CaLaRu4Ge4 (P4/mmm)

This crystal was built from CaLaCo4Ge4 (P4/mmm; itself a constructed crystal) by replacing Co by Ru.

Structure relaxed by PBEsol in our DFT code. Also run on that structure: TASK (VASP). Relaxed separately: the hybrid HSE06 (our DFT code) and the machine-learned potential PET-OMat-S.

Computing times, on virtual CPUs of a shared AMD EPYC server
Method | k-points | One run
PBEsol (our DFT code) | 9×9×3 | 43 s on 1 CPU
TASK (VASP) | 9×9×3 | not given
r2SCAN (our DFT code) | 9×9×3 | 30 s on 1 CPU
HSE06 (our DFT code) | 9×9×3 | 44 s on 8 CPUs
HSE03 (our DFT code) | 9×9×3 | 42 s on 8 CPUs
PET-OMat-S | n/a | under 1 s on 1 CPU
PBEsol+DMFT (w2dynamics) | 8×8×4 | not given
One run is the wall time to compute the 10-atom cell from scratch, at fixed geometry with those k-points, plus any analysis of its bands, orbitals and charges, which differs between methods. DMFT's k-points and times are for primitive cells, which can have fewer atoms, and one run covers its bands and all the iterations of its loop.

HSE06 tends to make a metal's bands too wide and its moments too large, so a GGA is often nearer to measurement. TASK is a meta-GGA for band gaps, whose exchange depends strongly on the kinetic energy density, with LDA correlation. The density of states is a broadened average over interpolated bands, and can be 20% or more from the value at the Fermi level itself.

The crystal is tetragonal (P4/mmm). Its primitive cell in extended XYZ format, in Å:
10
Lattice="4.259 0 0 0 4.259 0 0 0 9.961" pbc="T T T"
Ca 0 0 0
Ru 0 2.13 2.481
Ru 0 2.13 7.481
Ru 2.13 0 2.481
Ru 2.13 0 7.481
Ge 0 0 3.634
Ge 0 0 6.328
Ge 2.13 2.13 1.324
Ge 2.13 2.13 8.637
La 2.13 2.13 4.981

Property | PBEsol | HSE06 | PET-OMat-S | TASK
Formation energy (eV/atom) | −0.595 | −0.721 | −0.579 | n/a
Volume per atom (Å³) | 18.07 | 18.34 | 18.82 | n/a
Bulk modulus (GPa) | 123 | n/a | 107 | n/a
Density of states at E_F (states/eV per atom) | 0.51 | 0.35 | n/a | 0.44
Shear modulus (GPa) | 57 | n/a | 54 | n/a
Debye temperature from elasticity (K) | 338 | n/a | 330 | n/a
Highest phonon at Γ (cm⁻¹) | 289 | n/a | 276 | n/a

It has no band gap in PBEsol. It has none in HSE06 or HSE03 either. Dynamical mean-field theory (PBEsol+DMFT in w2dynamics; U = 4.7 eV and J = 0.62 eV on Ru d; no 4f states) describes the paramagnet at 600 K. Such results depend on U and J. The paramagnet is a Fermi liquid. It has a mass enhancement of 1.1 and no large unscreened d moment.

At 0 K, PBEsol finds no imaginary vibration at the zone centre.